Relaxed structures: P-3m1 Nd2O2Se(0001) on C2/m MgMoO4(110)

7 cells of Nd2O2Se(0001) on 2 of MgMoO4(110), with [1-100] along [1-10]; the film is strained by +0.2% and −2.6% in the plane and +1.3% along its normal. The learned potential PET-MAD placed the film on the substrate, for up to three pairs of terminations. DFT then relaxed up to 6 Å on each side of the interface, with the rest of the substrate held and the rest of the film rigid, and the same atoms of each slab alone.

The interface (24 Mg, 24 Mo, 42 Nd, 138 O and 21 Se atoms), relaxed in r2SCAN+rVV10:
249
Lattice="6.8867 0 0 3.1172 13.6864 0 0 0 53.76" pbc="T T F"
O 5.512 4.83 6.853
O 7.071 11.674 6.853
O 5.163 0.81 7.084
O 7.186 2.544 7.108
O 6.721 7.653 7.084
O 8.745 9.387 7.108
O 2.33 0.213 7.345
Mg 5.141 2.883 7.313
O 3.134 3.111 7.283
O 1.417 5.367 7.288
O 3.889 7.056 7.345
Mg 6.699 9.727 7.313
O 4.693 9.955 7.283
O 2.976 12.21 7.288
Mg 0.319 0.488 7.48
Mg 1.877 7.331 7.48
Mo 5.491 6.407 7.634
Mo 7.05 13.25 7.634
Mo 1.557 3.679 7.785
Mo 3.115 10.523 7.785
O 5.002 3.067 9.283
O 5.786 6.157 9.342
O 6.56 9.91 9.283
O 7.344 13.001 9.342
O 0.619 0.652 9.438
O 2.178 7.495 9.438
O 1.351 3.63 9.518
O 2.909 10.473 9.518
Mo 4.761 2.995 11.001
Mo 6.32 9.838 11.001
Mo 0.877 0.252 11.109
Mo 2.435 7.095 11.109
Mg 6.024 6.198 11.377
O 3.998 6.378 11.353
Mg 7.583 13.041 11.377
O 5.557 13.221 11.353
O 4.911 1.319 11.485
O 3.184 3.532 11.464
O 8.083 5.842 11.469
O 6.47 8.162 11.485
O 4.742 10.375 11.464
O 9.642 12.686 11.469
Mg 1.202 3.787 11.551
Mg 2.76 10.631 11.551
O 5.986 4.106 11.806
O 7.544 10.949 11.806
O 0.892 1.812 12.007
O 2.451 8.656 12.007
O 6.204 6.262 13.482
O 7.763 13.105 13.482
O 1.111 3.969 13.683
O 2.67 10.812 13.683
Mg 5.895 4.287 13.938
Mg 7.453 11.13 13.938
O 5.904 2.239 14.047
O 7.462 9.083 14.047
Mg 1.079 1.882 14.091
O 3.903 4.514 14.144
O 2.18 6.76 14.082
Mg 2.638 8.725 14.091
O 5.462 11.357 14.144
O 3.739 13.603 14.082
O 3.107 1.673 14.17
O 4.666 8.516 14.17
Mo 4.679 0.965 14.413
Mo 6.238 7.808 14.413
Mo 2.308 5.067 14.553
Mo 3.866 11.911 14.553
O 5.858 4.522 15.939
O 7.416 11.365 15.939
O 4.937 0.556 16.085
O 1.327 2.078 16.106
O 6.496 7.399 16.085
O 2.886 8.922 16.106
O 1.966 4.955 16.253
O 3.524 11.799 16.253
Mo 5.516 4.41 17.639
Mo 7.074 11.253 17.639
Mo 1.586 1.669 17.779
Mo 3.144 8.513 17.779
O 3.158 0.961 18.022
O 3.92 4.963 18.047
O 4.716 7.804 18.022
O 5.479 11.807 18.047
O 0.361 0.395 18.144
Mg 5.186 0.752 18.101
O 5.643 2.718 18.11
O 1.92 7.238 18.144
Mg 6.744 7.595 18.101
O 7.202 9.561 18.11
Mg 1.929 5.19 18.254
Mg 3.487 12.034 18.254
O 6.713 5.509 18.509
O 8.271 12.352 18.509
O 1.619 3.215 18.71
O 3.178 10.059 18.71
O 5.373 0.822 20.185
O 6.931 7.665 20.185
O 1.838 5.372 20.386
O 3.396 12.215 20.386
Mg 6.646 5.672 20.545
O 4.665 5.983 20.492
O 1.406 1.308 20.618
O 6.533 3.619 20.601
Mg 1.742 3.288 20.728
O 8.156 10.433 20.837
Mg 8.178 12.507 20.81
O 2.871 8.111 20.9
Mg 3.336 10.093 20.88
O 3.766 3.097 21.041
O 5.364 9.86 20.976
O 6.199 12.758 20.958
Mo 5.361 2.375 21.114
Mo 3.147 6.402 21.189
Mo 6.936 9.15 21.19
Mo 4.59 13.352 21.228
O 6.505 5.779 22.499
O 5.819 2.004 22.748
O 1.455 3.695 22.675
O 7.16 8.614 22.839
O 3.242 6.102 22.903
O 3.488 10.21 22.938
O 4.164 13.46 22.904
O 8.017 12.431 22.957
O 3.426 1.851 23.712
Mo 2.174 2.994 24.102
Mo 6.455 5.668 24.218
Mg 5.181 2.124 24.692
Mo 3.718 10.029 24.663
Mo 7.682 12.346 24.672
O 5.762 4.117 24.789
O 5.316 6.872 24.805
Mg 7.463 8.678 24.813
O 5.992 12.78 24.84
O 7.995 6.277 24.928
Mg 3.239 6.434 24.856
O 5.407 9.579 24.9
Mg 3.902 13.682 24.882
O 0.936 2.06 25.026
O 2.776 8.459 25.018
O 8.109 10.572 24.981
O 5.578 0.174 25.133
O 2.859 4.229 25.157
O 3.561 11.765 25.226
O 4.301 2.231 26.637
O 3.752 6.216 26.816
O 7.279 8.241 26.775
O 0.837 0.297 26.928
O 7.43 12.148 26.897
O 3.816 10.021 26.987
O 7.376 4.259 27.074
Nd 5.003 8.13 27.337
Nd 5.06 12.019 27.333
Nd 1.793 2.362 27.435
Nd 5.108 4.267 27.372
Nd 1.533 6.218 27.53
Nd 8.47 10.136 27.52
Nd 5.401 0.363 27.584
Se 2.994 0.362 29.468
Se 6.402 2.351 29.511
Se 2.9 4.256 29.487
Se 6.191 6.251 29.492
Se 2.768 8.156 29.516
Se 6.166 10.118 29.472
Se 2.765 12.066 29.521
Nd 0.692 0.362 31.539
Nd 4.083 2.313 31.537
Nd 7.476 4.278 31.542
Nd 3.982 6.231 31.544
Nd 7.381 8.186 31.534
Nd 3.896 10.132 31.54
Nd 7.294 12.092 31.529
O 5.288 0.379 32.156
O 1.798 2.335 32.156
O 5.195 4.29 32.156
O 1.705 6.245 32.156
O 5.101 8.2 32.156
O 8.498 10.155 32.156
O 5.008 12.111 32.156
O 0.674 0.35 33.925
O 4.071 2.305 33.925
O 7.467 4.26 33.925
O 3.977 6.215 33.925
O 7.374 8.171 33.925
O 3.884 10.126 33.925
O 7.281 12.081 33.925
Nd 5.278 0.367 34.547
Nd 1.788 2.322 34.547
Nd 5.185 4.277 34.547
Nd 1.695 6.233 34.547
Nd 5.092 8.188 34.547
Nd 8.489 10.143 34.547
Nd 4.999 12.098 34.547
Se 2.982 0.364 36.598
Se 6.378 2.319 36.598
Se 2.888 4.274 36.598
Se 6.285 6.229 36.598
Se 2.795 8.184 36.598
Se 6.192 10.14 36.598
Se 9.589 12.095 36.598
Nd 0.684 0.361 38.65
Nd 4.081 2.317 38.65
Nd 7.478 4.272 38.65
Nd 3.988 6.227 38.65
Nd 7.385 8.182 38.65
Nd 3.895 10.137 38.65
Nd 7.291 12.092 38.65
O 5.288 0.379 39.272
O 1.798 2.335 39.272
O 5.195 4.29 39.272
O 1.705 6.245 39.272
O 5.101 8.2 39.272
O 8.498 10.155 39.272
O 5.008 12.111 39.272
O 0.674 0.35 41.041
O 4.071 2.305 41.041
O 7.467 4.26 41.041
O 3.977 6.215 41.041
O 7.374 8.171 41.041
O 3.884 10.126 41.041
O 7.281 12.081 41.041
Nd 5.278 0.367 41.662
Nd 1.788 2.322 41.662
Nd 5.185 4.277 41.662
Nd 1.695 6.233 41.662
Nd 5.092 8.188 41.662
Nd 8.489 10.143 41.662
Nd 4.999 12.098 41.662
Se 2.987 0.373 43.784
Se 6.384 2.328 43.784
Se 2.894 4.284 43.784
Se 6.291 6.239 43.784
Se 2.801 8.194 43.784
Se 6.197 10.149 43.784
Se 9.594 12.104 43.784
Nd 0.692 0.373 45.902
Nd 4.089 2.329 45.902
Nd 7.485 4.284 45.902
Nd 3.995 6.239 45.902
Nd 7.392 8.194 45.902
Nd 3.902 10.149 45.902
Nd 7.299 12.105 45.902
O 5.292 0.383 46.502
O 1.802 2.339 46.502
O 5.199 4.294 46.502
O 1.709 6.249 46.502
O 5.106 8.204 46.502
O 8.503 10.159 46.502
O 5.013 12.115 46.502

The strained slab of P-3m1 Nd2O2Se(0001) alone (42 Nd, 42 O and 21 Se atoms), relaxed in r2SCAN+rVV10:
105
Lattice="6.8867 0 0 3.1172 13.6864 0 0 0 33.6" pbc="T T F"
O 0.707 0.342 7.077
O 4.104 2.297 7.076
O 7.5 4.252 7.077
O 4.01 6.208 7.077
O 7.407 8.163 7.077
O 3.917 10.118 7.077
O 7.314 12.073 7.077
Nd 5.304 0.352 7.673
Nd 1.814 2.308 7.673
Nd 5.211 4.263 7.673
Nd 1.721 6.218 7.673
Nd 5.118 8.173 7.673
Nd 8.515 10.128 7.673
Nd 5.025 12.084 7.673
Se 3.013 0.357 9.719
Se 6.41 2.312 9.719
Se 2.92 4.268 9.719
Se 6.316 6.223 9.719
Se 2.827 8.178 9.719
Se 6.223 10.133 9.719
Se 9.62 12.088 9.719
Nd 0.721 0.363 11.761
Nd 4.118 2.318 11.761
Nd 7.514 4.273 11.761
Nd 4.025 6.228 11.761
Nd 7.421 8.183 11.761
Nd 3.931 10.139 11.761
Nd 7.328 12.094 11.761
O 5.324 0.38 12.381
O 1.834 2.335 12.381
O 5.231 4.29 12.381
O 1.741 6.245 12.381
O 5.138 8.201 12.381
O 8.534 10.156 12.381
O 5.044 12.111 12.381
O 0.71 0.35 14.15
O 4.107 2.305 14.15
O 7.503 4.261 14.15
O 4.013 6.216 14.15
O 7.41 8.171 14.15
O 3.92 10.126 14.15
O 7.317 12.081 14.15
Nd 5.314 0.367 14.772
Nd 1.824 2.323 14.772
Nd 5.221 4.278 14.772
Nd 1.731 6.233 14.772
Nd 5.128 8.188 14.772
Nd 8.525 10.143 14.772
Nd 5.035 12.099 14.772
Se 3.018 0.364 16.823
Se 6.415 2.319 16.823
Se 2.925 4.274 16.823
Se 6.321 6.23 16.823
Se 2.831 8.185 16.823
Se 6.228 10.14 16.823
Se 9.625 12.095 16.823
Nd 0.72 0.362 18.875
Nd 4.117 2.317 18.875
Nd 7.514 4.272 18.875
Nd 4.024 6.227 18.875
Nd 7.421 8.182 18.875
Nd 3.931 10.138 18.875
Nd 7.328 12.093 18.875
O 5.324 0.38 19.496
O 1.834 2.335 19.496
O 5.231 4.29 19.496
O 1.741 6.245 19.496
O 5.138 8.201 19.496
O 8.534 10.156 19.496
O 5.044 12.111 19.496
O 0.71 0.35 21.265
O 4.107 2.305 21.265
O 7.503 4.261 21.265
O 4.013 6.216 21.265
O 7.41 8.171 21.265
O 3.92 10.126 21.265
O 7.317 12.081 21.265
Nd 5.314 0.367 21.887
Nd 1.824 2.323 21.887
Nd 5.221 4.278 21.887
Nd 1.731 6.233 21.887
Nd 5.128 8.188 21.887
Nd 8.525 10.143 21.887
Nd 5.035 12.099 21.887
Se 3.023 0.374 24.009
Se 6.42 2.329 24.009
Se 2.93 4.284 24.009
Se 6.327 6.239 24.009
Se 2.837 8.194 24.009
Se 6.233 10.15 24.009
Se 9.63 12.105 24.009
Nd 0.728 0.374 26.127
Nd 4.125 2.329 26.127
Nd 7.522 4.284 26.127
Nd 4.032 6.239 26.127
Nd 7.428 8.195 26.127
Nd 3.938 10.15 26.127
Nd 7.335 12.105 26.127
O 5.328 0.384 26.727
O 1.838 2.339 26.727
O 5.235 4.294 26.727
O 1.745 6.249 26.727
O 5.142 8.205 26.727
O 8.539 10.16 26.727
O 5.049 12.115 26.727
